Relaxed surfaces of Na5Ca4V4O17 (I-4)

Miller indices refer to the conventional cell with roughly a = 11.9 Å, c = 5.7 Å. A slab's termination, or an adsorbate's site, needn't be the most stable one. Unless it was free, the lattice is the bulk crystal's, which may come from another functional.

A (110) slab (4 Ca, 5 Na, 17 O and 4 V atoms, net moment 1 μB), relaxed in r2SCAN+U with the first 12 atoms held:
30
Lattice="5.7144 0 0 2.8572 8.3641 0 0 0 23.2993" pbc="T T F"
O 4.418 2.168 8.845
V 2.946 2.969 9.205
O 1.658 1.837 9.338
Ca 2.725 5.997 9.873
O 6.096 4.59 10.141
O 0 0 10.405
Na 2.857 0 10.405
O 3.239 3.775 10.668
Ca 5.583 2.367 10.936
O 4.515 6.527 11.471
V 5.803 5.396 11.604
O 7.276 6.196 11.964
O 5.719 5.754 6.343
Na 2.442 5.754 6.504
O 2.024 0.104 6.553
V 5.552 7.128 7.319
Na 5.666 4.138 7.977
Ca 0.261 0.491 8.11
O 2.608 4.22 8.099
O 7.132 7.343 8.087
O 4.362 6.834 8.529
O 1.529 1.51 12.251
O 5.45 4.148 12.709
Ca 3.125 7.875 12.702
O 4.295 1.035 12.759
Na 2.84 4.244 12.828
V 2.696 1.244 13.49
Na 5.306 2.622 14.315
O 4.876 8.273 14.26
O 2.827 2.628 14.456

A (110) slab with H added as an adsorbate (4 Ca, 1 H, 5 Na, 17 O and 4 V atoms), relaxed in r2SCAN+U with the first 9 atoms held:
31
Lattice="5.7144 0 0 2.8572 8.3641 0 0 0 23.2993" pbc="T T F"
O 5.719 5.754 6.343
Na 2.442 5.754 6.504
O 2.024 0.104 6.553
V 5.552 7.128 7.319
Na 5.666 4.138 7.977
Ca 0.261 0.491 8.11
O 2.608 4.22 8.099
O 7.132 7.343 8.087
O 4.362 6.834 8.529
O 4.602 2.274 8.596
V 3.078 2.939 9.092
O 1.818 1.772 9.265
Ca 2.659 6.062 9.864
O 6.248 4.698 10.224
Na 5.771 8.266 10.324
O 5.341 0.023 10.586
O 3.427 3.629 10.597
Ca 5.778 2.255 10.741
V 5.902 5.19 11.808
O 4.553 6.263 11.846
O 1.81 1.311 12.25
O 7.361 5.928 12.329
Ca 2.954 7.796 12.615
O 5.558 3.746 12.697
Na 3.21 4.311 12.697
O 4.034 0.489 13.727
V 2.512 1.205 13.77
Na 5.336 2.267 14.387
O 2.916 2.904 14.5
O 1.348 0.467 14.699
H 2.441 3.158 15.293

A (110) slab with H added as an adsorbate (4 Ca, 1 H, 5 Na, 17 O and 4 V atoms), relaxed in r2SCAN+U with the first 9 atoms held:
31
Lattice="5.7144 0 0 2.8572 8.3641 0 0 0 23.2993" pbc="T T F"
O 5.719 5.754 6.343
Na 2.442 5.754 6.504
O 2.024 0.104 6.553
V 5.552 7.128 7.319
Na 5.666 4.138 7.977
Ca 0.261 0.491 8.11
O 2.608 4.22 8.099
O 7.132 7.343 8.087
O 4.362 6.834 8.529
O 4.593 2.274 8.613
V 3.067 2.941 9.102
O 1.804 1.778 9.278
Ca 2.675 6.053 9.861
O 6.272 4.692 10.211
Na 5.771 8.243 10.273
O 5.346 0.021 10.561
O 3.407 3.629 10.611
Ca 5.754 2.246 10.767
O 4.543 6.292 11.743
V 5.883 5.217 11.774
O 1.851 1.213 12.296
O 7.331 5.953 12.352
Ca 2.995 7.779 12.575
O 5.501 3.799 12.667
Na 3.114 4.207 12.754
O 4.343 0.863 13.654
V 2.688 1.198 13.753
Na 5.787 2.497 14.401
O 2.464 2.676 14.489
O 4.48 8.305 14.632
H 4.853 7.831 15.379

A (110) slab (4 Ca, 5 Na, 17 O and 4 V atoms, net moment 1 μB), relaxed in r2SCAN+U with the first 9 atoms held:
30
Lattice="5.7144 0 0 2.8572 8.3641 0 0 0 23.2993" pbc="T T F"
O 5.719 5.754 6.343
Na 2.442 5.754 6.504
O 2.024 0.104 6.553
V 5.552 7.128 7.319
Na 5.666 4.138 7.977
Ca 0.261 0.491 8.11
O 2.608 4.22 8.099
O 7.132 7.343 8.087
O 4.362 6.834 8.529
O 4.541 2.228 8.661
V 3.02 2.922 9.11
O 1.725 1.802 9.258
Ca 2.714 5.919 9.892
O 6.206 4.647 10.188
Na 5.446 8.241 10.376
O 8.332 8.341 10.418
O 3.351 3.624 10.618
Ca 5.638 2.353 10.901
O 4.502 6.389 11.587
V 5.84 5.308 11.713
O 1.571 1.208 12.059
O 7.327 6.051 12.175
O 5.446 3.976 12.693
Na 3.041 4.222 12.814
Ca 3.008 7.807 12.765
O 4.279 1.031 13.142
V 2.567 1.195 13.502
O 2.308 2.664 14.289
O 4.663 8.314 14.342
Na 5.689 2.5 14.374
